Relaxed structures from a DFT study of CpH adsorbed on Al/Rh-terminated RhAl(110)

They can include metastable forms and reference structures, such as a clean host or a free molecule. Learned potentials proposed many of the starting structures, and made any amorphous part.

A slab (Al32C5H6Rh32), relaxed in rev-vdW-DF2 with the first 32 atoms held:
75
Lattice="10.3569 0 0 -3.4523 9.7646 0 0 0 22.5" pbc="T T F"
Rh 0.863 1.221 6
Al 3.452 1.221 6
Rh 6.042 1.221 6
Al 8.631 1.221 6
Al 0 3.662 6
Rh 2.589 3.662 6
Al 5.178 3.662 6
Rh 7.768 3.662 6
Rh -0.863 6.103 6
Al 1.726 6.103 6
Rh 4.315 6.103 6
Al 6.905 6.103 6
Al -1.726 8.544 6
Rh 0.863 8.544 6
Al 3.452 8.544 6
Rh 6.042 8.544 6
Al 0 0 8.114
Rh 2.589 0 8.114
Al 5.178 0 8.114
Rh 7.768 0 8.114
Rh -0.863 2.441 8.114
Al 1.726 2.441 8.114
Rh 4.315 2.441 8.114
Al 6.905 2.441 8.114
Al -1.726 4.882 8.114
Rh 0.863 4.882 8.114
Al 3.452 4.882 8.114
Rh 6.042 4.882 8.114
Rh -2.589 7.324 8.114
Al 0 7.324 8.114
Rh 2.589 7.324 8.114
Al 5.179 7.324 8.114
Rh 0.893 1.195 10.208
Rh 6.014 1.247 10.203
Al 8.632 1.223 10.232
Rh 2.623 3.642 10.208
Al -0.013 3.671 10.239
Rh 7.757 3.667 10.181
Rh -0.871 6.111 10.181
Al 1.725 6.101 10.232
Rh 4.325 6.096 10.176
Al 3.464 8.536 10.232
Rh 6.051 8.537 10.176
Rh 0.829 8.561 10.203
Al 3.452 1.221 10.284
Al 5.182 3.667 10.282
Al 6.906 6.102 10.252
Al -1.73 8.539 10.282
Rh 7.778 0.007 12.226
Rh 9.479 2.433 12.237
Rh 0.865 4.899 12.237
Rh 2.586 7.311 12.227
Al 1.649 2.496 12.324
Rh 6.047 4.893 12.272
Rh 7.76 7.315 12.272
Al 1.791 9.719 12.314
Rh 2.626 0.036 12.442
Rh 4.293 2.393 12.443
Al 6.917 2.442 12.421
Al 3.457 4.908 12.397
Al 0.003 7.311 12.421
Al 5.167 7.331 12.444
Al 6.882 9.751 12.397
Al -1.715 4.874 12.45
C 2.413 1.038 14.441
C 3.276 2.259 14.441
C 4.635 1.854 14.596
H 2.039 9.543 14.621
C -0.204 9.657 14.596
H 1.38 1.084 14.791
H 2.888 3.218 14.791
C 4.637 0.382 14.988
H 5.374 2.526 15.036
H -0.59 8.736 15.035
H 4.719 0.324 16.094

A slab (Al32C5H6Rh32), relaxed in rev-vdW-DF2 with the first 32 atoms held:
75
Lattice="10.3569 0 0 -3.4523 9.7646 0 0 0 22.5" pbc="T T F"
Rh 0.863 1.221 6
Al 3.452 1.221 6
Rh 6.042 1.221 6
Al 8.631 1.221 6
Al 0 3.662 6
Rh 2.589 3.662 6
Al 5.178 3.662 6
Rh 7.768 3.662 6
Rh -0.863 6.103 6
Al 1.726 6.103 6
Rh 4.315 6.103 6
Al 6.905 6.103 6
Al -1.726 8.544 6
Rh 0.863 8.544 6
Al 3.452 8.544 6
Rh 6.042 8.544 6
Al 0 0 8.114
Rh 2.589 0 8.114
Al 5.178 0 8.114
Rh 7.768 0 8.114
Rh -0.863 2.441 8.114
Al 1.726 2.441 8.114
Rh 4.315 2.441 8.114
Al 6.905 2.441 8.114
Al -1.726 4.882 8.114
Rh 0.863 4.882 8.114
Al 3.452 4.882 8.114
Rh 6.042 4.882 8.114
Rh -2.589 7.324 8.114
Al 0 7.324 8.114
Rh 2.589 7.324 8.114
Al 5.179 7.324 8.114
Rh 0.86 1.224 10.185
Al 3.456 1.22 10.244
Rh 6.044 1.218 10.18
Al 8.624 1.212 10.246
Rh 2.556 3.684 10.207
Al 5.179 3.657 10.24
Rh 7.773 3.661 10.188
Rh -0.829 6.08 10.215
Rh 4.314 6.102 10.182
Al 6.903 6.105 10.241
Al -1.728 8.547 10.24
Rh 0.865 8.544 10.182
Al 3.455 8.547 10.247
Rh 6.038 8.545 10.178
Al -0.002 3.664 10.275
Al 1.728 6.101 10.276
Rh 4.315 2.446 12.24
Rh 6.043 4.878 12.248
Rh -2.587 7.326 12.233
Rh 2.587 0.004 12.253
Rh 9.476 2.419 12.251
Rh 2.601 7.336 12.252
Rh 4.312 9.757 12.261
Al 1.754 2.422 12.383
Al 6.884 2.425 12.438
Al 3.486 4.885 12.383
Al 8.59 4.89 12.417
Al 5.19 7.329 12.445
Al -0.009 7.357 12.373
Al 6.9 9.741 12.431
Al 5.18 0.015 12.457
Rh 0.851 4.865 12.477
H -0.585 2.507 14.578
C 0.984 4.111 14.619
C 0.656 5.497 14.666
H 1.998 3.766 14.837
H 1.398 6.284 14.82
C -0.195 3.341 15.211
C -0.724 5.622 15.165
H -1.253 6.57 15.265
C -1.223 4.399 15.464
H 8.122 4.189 15.808
H 0.119 2.85 16.153

A slab (Al32C5H6Rh32), relaxed in rev-vdW-DF2 with the first 32 atoms held:
75
Lattice="10.3569 0 0 -3.4523 9.7646 0 0 0 22.5" pbc="T T F"
Rh 0.863 1.221 6
Al 3.452 1.221 6
Rh 6.042 1.221 6
Al 8.631 1.221 6
Al 0 3.662 6
Rh 2.589 3.662 6
Al 5.178 3.662 6
Rh 7.768 3.662 6
Rh -0.863 6.103 6
Al 1.726 6.103 6
Rh 4.315 6.103 6
Al 6.905 6.103 6
Al -1.726 8.544 6
Rh 0.863 8.544 6
Al 3.452 8.544 6
Rh 6.042 8.544 6
Al 0 0 8.114
Rh 2.589 0 8.114
Al 5.178 0 8.114
Rh 7.768 0 8.114
Rh -0.863 2.441 8.114
Al 1.726 2.441 8.114
Rh 4.315 2.441 8.114
Al 6.905 2.441 8.114
Al -1.726 4.882 8.114
Rh 0.863 4.882 8.114
Al 3.452 4.882 8.114
Rh 6.042 4.882 8.114
Rh -2.589 7.324 8.114
Al 0 7.324 8.114
Rh 2.589 7.324 8.114
Al 5.179 7.324 8.114
Rh 0.831 1.228 10.232
Al 3.455 1.226 10.233
Rh 6.053 1.208 10.183
Rh 7.792 3.646 10.194
Rh 2.582 3.666 10.179
Al 5.17 3.666 10.236
Rh -0.852 6.096 10.175
Al 1.731 6.107 10.245
Rh 4.306 6.106 10.178
Al 6.902 6.101 10.229
Al -1.725 8.544 10.238
Rh 0.869 8.541 10.18
Rh 6.037 8.562 10.218
Al 8.634 1.218 10.291
Al 0 3.667 10.262
Al 3.452 8.543 10.262
Rh 2.625 0.006 12.222
Rh 4.3 2.452 12.246
Rh 6.031 4.896 12.237
Rh -2.566 7.28 12.219
Al 6.834 2.491 12.345
Rh 0.873 4.899 12.254
Rh 2.589 7.332 12.264
Al 5.187 0.014 12.449
Rh 7.763 0.052 12.351
Al 1.725 2.456 12.382
Rh 9.453 2.484 12.417
Al 8.621 4.896 12.411
Al 0.01 7.329 12.408
Al 5.164 7.317 12.388
Al 3.457 4.889 12.452
Al -3.396 9.678 12.516
C 8.569 0.311 14.429
C 8.527 1.781 14.426
C -0.518 2.318 14.617
C 6.55 9.704 14.584
H 7.617 2.322 14.707
H 1.419 1.248 14.896
H 4.328 9.517 14.944
H -0.37 3.328 15.002
C 0.346 1.18 15.139
H 6.765 8.744 15.063
H 0.263 1.192 16.248
